Relaxed point defects in YNbSe2O8 (Cmce)

Each is one defect in a periodic cell, named by the atoms that it adds and removes. Nearby atoms may have rearranged, and its site needn't be the most stable one. Unless it was free, the lattice is the bulk crystal's, which may come from another functional.

Rh in place of one Se atom (Nb16O128RhSe31Y16, charge +1), loosely relaxed in r2SCAN:
192
Lattice="7.5825 -7.9638 0 -7.5825 -7.9638 0 0 0 -21.5733" pbc="T T T"
O -1.34 -9.91 -20.413
O 1.34 -9.91 -20.413
O -5.139 -5.934 -20.404
O -2.455 -5.929 -20.415
O 2.456 -5.929 -20.415
O 5.139 -5.934 -20.404
O -1.337 -1.941 -20.43
O 1.338 -1.941 -20.43
O 0 -15.355 -20.265
O -3.793 -11.345 -20.341
O 3.793 -11.345 -20.341
O 0 -7.365 -20.328
O 0 -12.039 -20.194
O -3.795 -8.057 -20.176
O 3.796 -8.057 -20.176
O 0 -4.069 -20.193
Se 0 -10.457 -19.488
Se -3.791 -6.47 -19.485
Se 3.792 -6.47 -19.485
Se 0 -2.481 -19.497
Se -3.77 -10.701 -18.763
Se 3.77 -10.701 -18.762
Se 0 -6.7 -18.763
Se 0 -14.636 -18.72
O -2.459 -11.667 -18.175
O 2.459 -11.668 -18.174
O -2.431 -3.584 -18.168
O 2.431 -3.584 -18.168
O -1.327 -7.621 -18.139
O 1.328 -7.62 -18.14
O -6.296 -7.578 -18.021
O 6.297 -7.579 -18.02
O 0 -11.859 -16.709
O -3.818 -7.928 -16.658
O 3.819 -7.928 -16.657
O 0 -3.917 -16.726
Nb -1.907 -11.889 -16.186
Nb 1.907 -11.889 -16.185
O -1.707 -9.709 -16.169
O 1.708 -9.709 -16.17
Nb -1.839 -7.898 -16.156
Nb 1.84 -7.898 -16.156
O -2.099 -5.738 -16.163
O 2.099 -5.738 -16.163
Nb -1.897 -3.921 -16.184
Nb 1.897 -3.921 -16.184
O -2.04 -13.713 -16.056
O 2.04 -13.714 -16.054
Nb -5.599 -7.888 -16.107
Nb 5.601 -7.888 -16.106
O -1.591 -1.704 -16.061
O 1.591 -1.703 -16.062
O -3.792 -11.499 -15.765
O 3.793 -11.499 -15.764
O 0.001 -7.538 -15.669
O 0 -15.305 -15.023
O -1.329 -11.659 -14.21
O 1.329 -11.657 -14.209
O -2.405 -7.701 -14.185
O 2.407 -7.702 -14.186
O -1.323 -3.761 -14.205
O 1.323 -3.76 -14.205
O -5.013 -7.785 -14.145
O 5.016 -7.783 -14.144
Se -0.001 -10.736 -13.612
Se -3.731 -6.777 -13.567
Se 3.732 -6.777 -13.566
Se 0 -2.81 -13.612
Rh -0.002 -14.712 -13.222
Se -3.781 -10.503 -12.889
Se 3.781 -10.503 -12.889
Se 0 -6.517 -12.844
O -1.391 -14.065 -12.196
O 1.39 -14.066 -12.199
O -3.802 -4.138 -12.209
O 3.802 -4.138 -12.209
O 0 -8.106 -12.147
O -0.001 -0.32 -12.106
O 0 -11.404 -12.044
O -5.119 -9.978 -11.958
O -2.444 -9.966 -11.952
O 2.444 -9.966 -11.952
O 5.119 -9.979 -11.957
O -3.737 -7.398 -11.991
O 3.737 -7.399 -11.991
O 0 -3.433 -12.027
O -1.341 -5.979 -11.92
O 1.342 -5.979 -11.92
Y -1.857 -12.001 -10.827
Y 1.856 -12 -10.827
Y -5.683 -8.012 -10.823
Y 5.682 -8.012 -10.822
Y -1.87 -4.012 -10.754
Y 1.87 -4.012 -10.754
Y -1.916 -8.014 -10.713
Y 1.915 -8.013 -10.712
O -5.14 -6.035 -9.712
O 5.14 -6.035 -9.709
O 0 -12.663 -9.611
O -1.328 -10.059 -9.614
O 1.327 -10.059 -9.614
O -3.809 -8.625 -9.554
O 3.808 -8.626 -9.553
O -2.472 -6.035 -9.588
O 2.472 -6.035 -9.588
O 0 -4.654 -9.558
O -1.329 -2.056 -9.608
O 1.329 -2.056 -9.608
O 0 -15.844 -9.365
O -3.762 -11.874 -9.391
O 3.762 -11.875 -9.391
O 0 -7.93 -9.316
Se -0.001 -9.537 -8.654
Se -3.842 -5.502 -8.705
Se 3.841 -5.501 -8.704
Se 0 -1.502 -8.667
Se 0 -13.196 -7.974
Se -3.818 -9.18 -7.94
Se 3.816 -9.181 -7.939
Se 0 -5.188 -7.933
O -1.328 -12.236 -7.439
O 1.329 -12.237 -7.439
O -5.128 -8.198 -7.397
O -2.471 -8.24 -7.41
O 2.469 -8.24 -7.41
O 5.126 -8.2 -7.397
O -1.327 -4.222 -7.41
O 1.328 -4.222 -7.41
O -0.001 -8.166 -5.913
O -3.79 -4.178 -5.928
O 3.791 -4.178 -5.929
O -0.001 -0.187 -5.889
Nb -1.894 -11.957 -5.432
Nb 1.897 -11.957 -5.433
O -1.888 -10.135 -5.428
O 1.888 -10.135 -5.429
Nb -5.685 -7.968 -5.399
Nb -1.899 -7.972 -5.422
Nb 1.896 -7.972 -5.423
Nb 5.682 -7.969 -5.398
O -5.673 -6.145 -5.392
O -1.895 -6.148 -5.431
O 1.895 -6.148 -5.432
O 5.672 -6.145 -5.392
Nb -1.895 -3.987 -5.416
Nb 1.898 -3.987 -5.417
O -1.898 -2.162 -5.405
O 1.899 -2.162 -5.406
O 0 -12.153 -4.936
O -3.787 -8.165 -4.899
O 3.786 -8.165 -4.899
O 0.001 -4.179 -4.914
O -2.46 -12.169 -3.423
O 2.461 -12.17 -3.423
O -6.249 -8.204 -3.397
O -1.334 -8.206 -3.417
O 1.333 -8.206 -3.417
O 6.249 -8.204 -3.396
O -2.459 -4.234 -3.418
O 2.46 -4.234 -3.418
Se 0 -9.149 -2.871
Se -3.801 -5.166 -2.873
Se 3.801 -5.166 -2.872
Se 0 -1.186 -2.854
Se 0 -13.416 -2.132
Se -3.791 -9.431 -2.134
Se 3.791 -9.431 -2.134
Se 0 -5.456 -2.131
O 0 -11.826 -1.439
O -3.794 -7.844 -1.427
O 3.794 -7.844 -1.427
O 0 -3.864 -1.44
O 0 -8.569 -1.256
O -3.795 -4.589 -1.258
O 3.795 -4.589 -1.258
O -1.328 -13.954 -1.181
O 1.329 -13.954 -1.181
O -5.124 -9.971 -1.193
O -2.462 -9.97 -1.185
O 2.462 -9.97 -1.185
O 5.124 -9.971 -1.193
O -1.33 -5.991 -1.182
O 1.33 -5.991 -1.182
O 0 -0.605 -1.241
Y -1.926 -11.931 -0.037
Y 1.926 -11.931 -0.038
Y -5.719 -7.951 -0.032
Y -1.867 -7.953 -0.039
Y 1.867 -7.953 -0.04
Y 5.719 -7.951 -0.032
Y -1.926 -3.965 -0.04
Y 1.926 -3.965 -0.041

Rh in place of one Se atom (Nb16O128RhSe31Y16, charge -3), loosely relaxed in r2SCAN:
192
Lattice="7.5825 -7.9638 0 -7.5825 -7.9638 0 0 0 -21.5733" pbc="T T T"
Y -1.975 -11.864 -21.458
Y -1.919 -7.906 -21.491
Y 1.855 -7.911 -21.504
Y -1.933 -3.917 -21.458
Y 1.862 -3.892 -21.475
Y 1.934 -11.89 -21.445
Y 5.766 -7.8 -21.331
Y -5.925 -7.777 -21.13
O 4.88 -5.805 -20.472
O -3.868 -11.145 -20.363
O -1.289 -9.905 -20.375
O -0.14 -14.937 -20.349
O 3.806 -11.19 -20.327
O 1.325 -9.886 -20.333
O -0.02 -7.343 -20.307
O -2.42 -5.89 -20.296
O 2.315 -5.886 -20.316
O -5.021 -5.815 -20.316
O 1.258 -1.907 -20.258
O -1.373 -1.878 -20.235
O -3.756 -8.005 -20.055
O 3.73 -7.985 -20.054
O -0.049 -4.019 -20.089
O 0.037 -12.03 -19.94
Se 3.685 -6.382 -19.394
Se 0.007 -10.36 -19.346
Se -3.757 -6.433 -19.331
Se -0.054 -2.457 -19.305
Rh -0.355 -13.721 -18.676
Se -3.908 -10.69 -18.706
Se 3.856 -10.737 -18.674
Se -0.001 -6.776 -18.682
O -2.488 -11.632 -18.33
O 2.436 -3.835 -18.256
O 2.5 -11.697 -18.22
O -5.869 -7.803 -18.243
O 1.367 -7.693 -18.179
O -2.432 -3.827 -18.25
O -1.292 -7.775 -18.149
O 6.323 -7.464 -18.037
O 0.071 -12.393 -17.057
O 0.045 -4.107 -16.782
O -3.659 -8.108 -16.565
O 3.775 -8.057 -16.631
Nb -1.79 -12.16 -16.457
Nb -5.69 -8.044 -16.462
O -1.679 -1.925 -16.357
Nb 5.871 -8.003 -16.343
Nb -1.755 -4.056 -16.271
O 1.696 -1.959 -16.263
Nb 2.036 -12.061 -16.212
O -1.51 -9.958 -16.201
O 1.618 -9.904 -16.235
Nb 1.947 -8.072 -16.185
O -2.039 -5.867 -16.161
Nb 2.044 -4.012 -16.18
Nb -1.795 -8.133 -16.13
O -5.379 -5.911 -16.099
O 2.11 -5.859 -16.121
O 5.378 -5.907 -15.99
O -3.719 -11.617 -15.883
O 3.813 -11.652 -15.798
O 0.081 -15.679 -15.651
O 0.045 -7.66 -15.651
O -1.232 -11.911 -14.35
O 1.368 -11.794 -14.264
O -5.046 -7.942 -14.173
O 2.478 -7.876 -14.168
O -1.276 -3.801 -14.235
O 1.372 -3.83 -14.184
O -2.35 -7.856 -14.128
O 5.164 -7.927 -14.149
Se -0.014 -10.87 -13.782
Se -3.782 -6.936 -13.727
Se 3.869 -6.93 -13.721
Se 0.049 -2.839 -13.703
Se 0 -14.519 -12.983
Se -3.788 -10.523 -12.97
Se 3.811 -10.509 -12.959
Se 0.015 -6.521 -12.954
O -3.778 -4.142 -12.276
O 3.803 -4.148 -12.266
O 0.019 -8.109 -12.247
O 0.012 -0.168 -12.248
O -0.005 -11.408 -12.132
O 0.013 -3.385 -12.066
O -1.312 -13.969 -12.003
O 1.332 -13.964 -12.032
O -5.094 -9.987 -11.988
O -2.445 -9.988 -12.035
O 2.481 -9.982 -12.004
O 5.128 -9.986 -11.984
O -3.761 -7.38 -12.035
O 3.806 -7.397 -12.039
O -1.299 -5.977 -11.98
O 1.339 -5.984 -11.99
Y -1.849 -11.991 -10.884
Y 1.859 -11.99 -10.902
Y -5.633 -7.995 -10.891
Y -1.924 -7.996 -10.88
Y 1.952 -7.994 -10.874
Y 5.661 -8.002 -10.87
Y -1.853 -4.017 -10.861
Y 1.874 -4.022 -10.859
O -1.329 -10.008 -9.692
O 1.339 -10.011 -9.694
O -5.126 -6.018 -9.688
O -2.445 -6.017 -9.653
O 2.463 -6.022 -9.657
O 5.141 -6.023 -9.67
O -1.326 -2.037 -9.659
O 1.35 -2.038 -9.664
O 0.008 -12.554 -9.578
O -3.787 -8.568 -9.558
O 0.007 -4.589 -9.561
O 3.804 -8.57 -9.547
O 0.014 -15.833 -9.43
O -3.777 -11.857 -9.437
O 3.789 -11.853 -9.447
O 0.008 -7.877 -9.427
Se 0.007 -9.469 -8.755
Se -3.798 -5.473 -8.747
Se 3.806 -5.479 -8.737
Se 0.015 -1.488 -8.735
Se -0.004 -13.123 -7.965
Se -3.81 -9.135 -7.948
Se 3.796 -9.133 -7.935
Se -0.016 -5.158 -7.949
O -1.337 -12.182 -7.41
O 1.311 -12.167 -7.391
O -5.131 -8.178 -7.392
O -2.482 -8.189 -7.381
O 2.462 -8.183 -7.392
O 5.108 -8.177 -7.356
O -1.331 -4.189 -7.399
O 1.315 -4.218 -7.381
O -0.01 -8.281 -5.896
O -3.803 -4.298 -5.903
O 3.776 -4.292 -5.907
O -0.018 -0.306 -5.893
Nb -2.004 -11.956 -5.43
Nb 1.814 -11.945 -5.364
O -2.021 -10.123 -5.447
O 2.061 -10.129 -5.443
Nb -5.809 -7.977 -5.409
Nb -1.991 -7.961 -5.359
Nb 1.783 -7.98 -5.423
O -5.815 -6.142 -5.427
O -1.73 -6.144 -5.449
O 1.767 -6.147 -5.42
O 5.835 -6.139 -5.405
Nb -2.004 -3.996 -5.421
Nb 1.811 -3.977 -5.36
O -2.026 -2.164 -5.417
O 2.05 -2.158 -5.432
Nb 5.598 -7.96 -5.318
O -0.012 -11.982 -4.885
O -3.802 -7.999 -4.865
O -0.012 -4.024 -4.872
O 3.779 -8.01 -4.848
O -2.491 -12.152 -3.421
O 2.445 -12.185 -3.401
O -6.273 -8.196 -3.402
O -1.348 -8.213 -3.403
O 1.312 -8.242 -3.411
O 6.241 -8.221 -3.38
O -2.48 -4.263 -3.415
O 2.434 -4.24 -3.41
Se -0.029 -9.144 -2.794
Se -3.823 -5.151 -2.775
Se 3.783 -5.121 -2.782
Se 0 -1.129 -2.708
Se -0.012 -13.289 -2.002
Se 3.829 -9.365 -1.985
Se -3.918 -9.318 -1.957
Se -0.034 -5.407 -2.047
O 3.782 -7.775 -1.323
O -3.869 -7.748 -1.266
O -0.037 -3.822 -1.349
O -1.406 -13.83 -1.171
O -0.017 -11.716 -1.244
O -0.019 -8.502 -1.22
O -3.792 -4.482 -1.212
O 3.743 -4.45 -1.223
O -0.017 -0.435 -1.166
O 1.331 -13.848 -1.098
O -5.244 -9.889 -1.052
O -2.533 -9.894 -1.079
O 2.466 -9.922 -1.085
O 5.161 -9.905 -1.06
O -1.369 -5.952 -1.118
O 1.314 -5.945 -1.134

Rh in place of one Se atom (Nb16O128RhSe31Y16, charge -2, atomic moments summing to 1 μB), loosely relaxed in r2SCAN:
192
Lattice="7.5825 -7.9638 0 -7.5825 -7.9638 0 0 0 -21.5733" pbc="T T T"
Y -1.927 -11.923 -21.495
Y 1.927 -11.938 -21.516
Y 5.787 -7.967 -21.466
Y -1.877 -7.941 -21.499
Y 1.889 -7.949 -21.515
Y -1.918 -3.985 -21.518
Y 1.921 -3.951 -21.51
Y -5.805 -7.918 -21.432
O -0.017 -15.308 -20.498
O -1.286 -2.012 -20.458
O -1.28 -9.908 -20.422
O -5.071 -5.893 -20.431
O 2.587 -5.915 -20.435
O -3.786 -11.263 -20.349
O 3.815 -11.31 -20.291
O 1.357 -9.926 -20.321
O 0.027 -7.316 -20.309
O -2.434 -5.932 -20.305
O 1.365 -1.975 -20.266
O 0.005 -12.054 -20.067
O 3.814 -8.05 -20.113
O -3.8 -8.042 -20.085
O 5.25 -5.915 -20.075
O 0.02 -4.104 -20.115
Se -0.003 -10.443 -19.403
Se -3.818 -6.448 -19.406
Se -0.026 -2.503 -19.402
Se 3.772 -6.505 -19.339
Rh -0.575 -14.515 -18.77
Se -3.874 -10.725 -18.719
Se 3.776 -10.743 -18.672
Se -0.016 -6.813 -18.663
O -2.407 -11.506 -18.234
O -1.27 -7.878 -18.168
O 1.393 -7.681 -18.177
O 2.565 -3.938 -18.202
O 2.556 -11.832 -18.13
O 6.031 -8.427 -18.065
O -6.367 -7.416 -18.065
O -2.4 -3.611 -18.113
O -1.501 -13.784 -16.908
O 0.095 -11.622 -16.654
O 0.032 -3.679 -16.651
O -3.726 -7.711 -16.638
O 3.813 -7.601 -16.551
O -5.479 -9.829 -16.474
Nb -5.795 -7.943 -16.391
Nb -1.881 -12.039 -16.3
O 2.142 -9.803 -16.266
Nb 5.732 -8.14 -16.287
O -1.721 -5.852 -16.283
Nb 1.887 -11.968 -16.155
Nb -1.918 -8.039 -16.151
Nb 1.856 -3.939 -16.215
O -1.952 -9.886 -16.095
Nb 1.948 -7.98 -16.149
O 1.775 -5.775 -16.127
Nb -1.918 -4.035 -16.12
O 1.848 -13.779 -15.964
O 5.554 -9.899 -15.734
O 0.048 -7.928 -15.659
O 3.916 -4.115 -15.707
O -7.563 -7.958 -15.585
O -3.737 -3.994 -15.589
O -1.245 -11.958 -14.272
O 1.395 -11.561 -14.154
O -5.088 -7.897 -14.195
O -2.409 -7.678 -14.164
O 5.182 -7.388 -14.183
O -1.176 -3.993 -14.151
O 1.438 -3.566 -14.187
O 2.49 -7.797 -14.142
Se -0.091 -10.81 -13.705
Se -3.873 -6.843 -13.696
Se -0.03 -2.808 -13.66
Se 3.743 -6.701 -13.634
Se 3.762 -10.451 -12.959
Se -0.043 -14.464 -12.949
Se -3.828 -10.48 -12.936
Se -0.023 -6.495 -12.945
O -3.797 -4.078 -12.257
O -0.007 -8.08 -12.231
O 3.78 -4.093 -12.205
O -0.02 -0.115 -12.224
O -0.04 -11.335 -12.07
O -2.456 -9.938 -12.051
O 5.134 -9.921 -12.061
O 1.325 -13.913 -12.048
O -3.805 -7.347 -12.036
O 3.784 -7.318 -12.008
O -1.322 -5.951 -11.956
O 1.316 -5.936 -12.014
O 0.022 -3.34 -12.026
O -1.305 -13.901 -11.919
O -5.106 -9.928 -11.933
O 2.477 -9.918 -11.947
Y 1.844 -11.944 -10.88
Y -5.672 -7.952 -10.851
Y -1.95 -7.96 -10.865
Y -1.877 -3.977 -10.861
Y -1.881 -11.945 -10.82
Y 1.916 -7.952 -10.848
Y 5.635 -7.955 -10.848
Y 1.853 -3.979 -10.814
O -1.358 -9.968 -9.679
O 1.314 -9.971 -9.657
O -5.148 -5.981 -9.682
O 2.437 -5.99 -9.65
O -1.352 -2.012 -9.684
O -0.002 -12.513 -9.562
O -3.799 -8.536 -9.566
O 3.776 -8.55 -9.564
O -2.469 -5.982 -9.647
O 5.119 -5.99 -9.614
O -0.019 -4.558 -9.559
O 1.328 -2.005 -9.626
O -0.021 -15.807 -9.403
O -3.807 -11.829 -9.387
O 3.77 -11.818 -9.433
O -0.023 -7.839 -9.413
Se -0.027 -9.429 -8.732
Se 3.767 -5.458 -8.702
Se -3.819 -5.441 -8.736
Se -0.032 -1.47 -8.723
Se -0.022 -13.103 -7.959
Se -3.817 -9.125 -7.964
Se 3.751 -9.145 -7.965
Se -0.036 -5.153 -7.958
O 1.328 -12.193 -7.384
O -1.316 -12.112 -7.398
O -2.466 -8.218 -7.387
O 2.458 -8.157 -7.399
O 5.106 -8.239 -7.394
O -5.112 -8.137 -7.407
O -1.33 -4.168 -7.39
O 1.315 -4.241 -7.386
O -0.001 -8.275 -5.9
O -3.788 -4.287 -5.89
O 3.794 -4.286 -5.897
O -0.001 -0.297 -5.925
O 2.059 -10.126 -5.468
O -1.73 -6.147 -5.467
O 5.847 -6.141 -5.498
O 2.054 -2.165 -5.495
Nb -1.981 -11.959 -5.423
Nb 1.827 -11.944 -5.373
O -2.001 -10.127 -5.392
Nb -5.786 -7.974 -5.439
Nb -1.975 -7.964 -5.373
Nb 1.798 -7.98 -5.424
Nb 5.606 -7.959 -5.389
O -5.793 -6.14 -5.396
O 1.785 -6.147 -5.4
Nb -1.982 -3.998 -5.413
Nb 1.826 -3.982 -5.378
O -1.997 -2.165 -5.387
O 0.005 -11.996 -4.864
O -3.789 -8.015 -4.876
O 3.793 -8.009 -4.875
O 0.007 -4.036 -4.86
O -6.236 -8.291 -3.451
O -2.45 -12.254 -3.417
O 2.475 -12.154 -3.406
O 1.337 -8.274 -3.414
O -1.323 -8.185 -3.405
O 6.266 -8.177 -3.442
O -2.45 -4.312 -3.41
O 2.472 -4.212 -3.407
Se -0.025 -1.203 -2.857
Se -0.026 -9.151 -2.809
Se -3.825 -5.179 -2.814
Se 3.776 -5.17 -2.807
Se -0.042 -13.39 -2.054
Se 3.789 -9.423 -2.063
Se 0.001 -5.458 -2.063
Se -3.817 -9.41 -2.036
O -3.786 -7.825 -1.358
O 3.785 -7.84 -1.375
O 0.002 -3.865 -1.385
O -0.02 -11.8 -1.346
O 0.002 -0.585 -1.286
O 1.339 -13.919 -1.195
O 5.138 -9.985 -1.175
O 0.005 -8.519 -1.224
O -3.79 -4.555 -1.228
O 3.798 -4.535 -1.223
O -1.379 -13.916 -1.109
O -5.144 -9.961 -1.103
O -2.454 -9.96 -1.135
O 2.46 -9.971 -1.107
O -1.329 -5.994 -1.116
O 1.351 -5.985 -1.142

Rh in place of one Se atom (Nb16O128RhSe31Y16, atomic moments summing to 0.9 μB), loosely relaxed in r2SCAN:
192
Lattice="7.5825 -7.9638 0 -7.5825 -7.9638 0 0 0 -21.5733" pbc="T T T"
Y -5.714 -8.006 -21.55
Y -1.926 -11.99 -21.534
Y 1.965 -11.954 -21.515
Y -1.86 -7.995 -21.546
Y 1.872 -7.991 -21.538
Y 5.763 -7.951 -21.495
Y -1.901 -3.965 -21.546
Y 1.926 -4.008 -21.543
O 5.069 -5.947 -20.457
O 0.046 -15.214 -20.448
O 3.818 -11.263 -20.367
O 1.259 -10.013 -20.448
O -2.595 -5.934 -20.447
O 1.319 -1.968 -20.426
O -3.804 -11.359 -20.312
O -1.336 -10.061 -20.302
O -0.022 -7.374 -20.328
O 2.422 -5.973 -20.336
O -1.335 -1.917 -20.264
O -3.785 -8.085 -20.128
O 3.794 -8.082 -20.103
O -0.013 -4.072 -20.131
O -5.253 -5.968 -20.022
O 0.043 -12.22 -19.942
Se 0.026 -10.54 -19.374
Se 3.8 -6.48 -19.436
Se 0.04 -2.488 -19.406
Se -3.722 -6.556 -19.325
Rh 0.596 -14.413 -18.832
Se 3.89 -10.692 -18.754
Se -3.782 -10.79 -18.698
Se 0.037 -6.811 -18.708
O 2.416 -11.454 -18.257
O -6.156 -8.035 -18.216
O 1.277 -7.876 -18.184
O -1.387 -7.644 -18.188
O -2.559 -3.9 -18.206
O 2.399 -3.695 -18.17
O -2.555 -11.846 -18.124
O 6.469 -7.215 -18.05
O 1.458 -13.689 -17.041
O -0.124 -11.593 -16.657
O 3.762 -7.708 -16.701
O -0.034 -3.682 -16.699
O -3.817 -7.527 -16.612
O 5.583 -9.729 -16.541
Nb 5.858 -7.866 -16.385
Nb 1.871 -11.932 -16.32
O -2.167 -9.755 -16.31
Nb -5.67 -7.98 -16.289
O 1.73 -5.846 -16.311
O -5.549 -9.779 -16.152
Nb -1.891 -7.951 -16.161
Nb 1.978 -7.994 -16.19
Nb 1.896 -4.025 -16.178
Nb -1.855 -3.917 -16.231
Nb -1.914 -11.919 -16.128
O 1.951 -9.863 -16.149
O -1.77 -5.737 -16.137
O -1.905 -13.731 -15.91
O 3.657 -12.038 -15.751
O -0.037 -7.923 -15.699
O 0.028 -15.844 -15.585
O 3.697 -3.898 -15.612
O 1.239 -11.916 -14.31
O 5.111 -7.891 -14.256
O -5.189 -7.378 -14.275
O -1.405 -11.49 -14.165
O -2.498 -7.744 -14.194
O 2.443 -7.663 -14.227
O 1.226 -3.786 -14.228
O -1.427 -3.525 -14.234
Se 0.092 -10.781 -13.68
Se 3.903 -6.84 -13.705
Se -3.752 -6.684 -13.642
Se -0.004 -2.734 -13.636
Se 0.021 -14.453 -12.916
Se 3.816 -10.483 -12.916
Se -3.785 -10.447 -12.92
Se 0.003 -6.48 -12.926
O -0.003 -8.072 -12.241
O -3.787 -4.099 -12.197
O 3.786 -4.079 -12.242
O 0.009 -0.108 -12.202
O 0.037 -11.358 -12.072
O -3.82 -7.355 -12.059
O 3.814 -7.388 -12.073
O -0.03 -3.376 -12.053
O -1.347 -13.91 -12.019
O -5.153 -9.919 -12.019
O 2.443 -9.94 -12.036
O -1.343 -5.94 -11.996
O 1.32 -5.939 -11.965
O 1.31 -13.901 -11.92
O -2.487 -9.914 -11.928
O 5.108 -9.933 -11.931
Y 1.944 -7.959 -10.851
Y -1.855 -11.941 -10.841
Y 1.876 -11.945 -10.789
Y -5.653 -7.954 -10.801
Y -1.928 -7.956 -10.821
Y 5.661 -7.958 -10.81
Y -1.864 -3.981 -10.784
Y 1.868 -3.977 -10.826
O 1.349 -9.97 -9.662
O 5.137 -5.989 -9.655
O 1.332 -2.019 -9.653
O -1.321 -9.974 -9.635
O 3.788 -8.545 -9.555
O -5.128 -5.994 -9.598
O -2.459 -6.001 -9.638
O 2.467 -5.991 -9.645
O -1.339 -2.014 -9.608
O -0.005 -12.523 -9.549
O -3.787 -8.555 -9.55
O 0.008 -4.575 -9.548
O 0.005 -15.814 -9.383
O -3.781 -11.824 -9.415
O 3.799 -11.833 -9.373
O 0.014 -7.84 -9.417
Se 0.022 -9.424 -8.716
Se -3.78 -5.459 -8.679
Se 3.806 -5.446 -8.715
Se 0.012 -1.476 -8.693
Se 3.802 -9.149 -7.954
Se 0.017 -13.131 -7.949
Se -3.771 -9.16 -7.95
Se 0.032 -5.183 -7.949
O -1.34 -12.241 -7.366
O 1.314 -12.151 -7.379
O -5.135 -8.27 -7.38
O 2.442 -8.256 -7.377
O -2.476 -8.182 -7.374
O 5.1 -8.174 -7.381
O -1.331 -4.294 -7.367
O 1.326 -4.204 -7.377
O -0.019 -8.093 -5.905
O -3.799 -4.112 -5.906
O 3.784 -4.109 -5.903
O -0.018 -0.129 -5.914
Nb -1.81 -11.962 -5.352
Nb 1.971 -11.955 -5.406
O -1.87 -10.131 -5.391
Nb -5.624 -7.978 -5.371
Nb -1.841 -7.974 -5.395
Nb 1.959 -7.98 -5.365
Nb 5.742 -7.971 -5.404
O -5.667 -6.148 -5.426
O 1.912 -6.149 -5.404
Nb -1.809 -3.999 -5.355
Nb 1.972 -3.992 -5.4
O -1.869 -2.17 -5.407
O 1.795 -10.132 -5.323
O -2 -6.149 -5.302
O 5.582 -6.146 -5.317
O 1.793 -2.168 -5.324
O -0.005 -12.192 -4.859
O -3.809 -8.209 -4.872
O 3.775 -8.21 -4.876
O -0.007 -4.226 -4.858
O 2.457 -12.239 -3.384
O -2.466 -12.144 -3.37
O -1.342 -8.251 -3.378
O -6.273 -8.153 -3.392
O 1.31 -8.169 -3.379
O 6.241 -8.247 -3.395
O 2.463 -4.273 -3.386
O -2.472 -4.173 -3.368
Se 0.017 -9.16 -2.827
Se -3.762 -5.168 -2.818
Se 3.823 -5.178 -2.829
Se 0.018 -1.19 -2.844
Se -3.763 -9.468 -2.074
Se 3.829 -9.438 -2.059
Se 0.005 -5.49 -2.066
Se 0.07 -13.421 -2.039
O -3.772 -7.878 -1.38
O 3.81 -7.856 -1.359
O 0.011 -3.895 -1.386
O 0.043 -11.842 -1.308
O -1.297 -13.971 -1.167
O -5.119 -10.007 -1.169
O 0 -8.581 -1.214
O -3.784 -4.583 -1.204
O 3.797 -4.603 -1.216
O 0.01 -0.617 -1.234
O 1.397 -13.966 -1.081
O -2.449 -10.006 -1.098
O 2.478 -9.99 -1.144
O 5.158 -9.978 -1.112
O -1.336 -6.013 -1.122
O 1.336 -6.027 -1.122
